Relaxed surfaces of LaAg5 (P6/mmm)

Miller indices refer to the conventional cell with roughly a = 5.6 Å, c = 4.6 Å. A slab's termination, or an adsorbate's site, needn't be the most stable one. Unless it was free, the lattice is the bulk crystal's, which may come from another functional.

A (0001) slab (10 Ag and 2 La atoms), relaxed in r2SCAN with the first 6 atoms held:
12
Lattice="5.6095 0 0 -2.8048 4.858 0 0 0 22.6522" pbc="T T F"
Ag 2.805 1.619 6.519
Ag 0 3.239 6.519
La 0 0 6.784
Ag 2.805 0 8.907
Ag -1.402 2.429 8.907
Ag 1.402 2.429 8.907
Ag 2.805 1.619 11.223
Ag 0 3.239 11.223
La 0 0 11.356
Ag 2.805 0 13.533
Ag -1.402 2.429 13.533
Ag 1.402 2.429 13.533

A (0001) slab with CO added as an adsorbate (10 Ag, 1 C, 2 La and 1 O atoms), relaxed in r2SCAN with the first 6 atoms held:
14
Lattice="5.6095 0 0 -2.8048 4.858 0 0 0 22.6522" pbc="T T F"
Ag 2.805 0 6.616
Ag -1.402 2.429 6.616
Ag 1.402 2.429 6.616
La 0 0 8.907
Ag 2.805 1.619 8.907
Ag 0 3.239 8.907
Ag 1.409 2.443 11.224
Ag 4.212 2.397 11.198
Ag -0.031 4.847 11.199
Ag 2.904 1.539 13.498
Ag -0.122 3.284 13.498
La 0.079 0.141 14.269
C 1.344 2.332 14.988
O 1.857 3.221 15.683

A (0001) slab with CO added as an adsorbate (10 Ag, 1 C, 2 La and 1 O atoms), relaxed in r2SCAN with the first 6 atoms held:
14
Lattice="5.6095 0 0 -2.8048 4.858 0 0 0 22.6522" pbc="T T F"
Ag 2.805 0 6.616
Ag -1.402 2.429 6.616
Ag 1.402 2.429 6.616
La 0 0 8.907
Ag 2.805 1.619 8.907
Ag 0 3.239 8.907
Ag 1.378 2.387 11.24
Ag 4.181 2.436 11.238
Ag 0.019 4.839 11.238
La 0.026 0.045 13.475
Ag 2.826 1.575 13.609
Ag -0.049 3.235 13.609
C 0.941 1.629 15.293
O 1.198 2.075 16.335
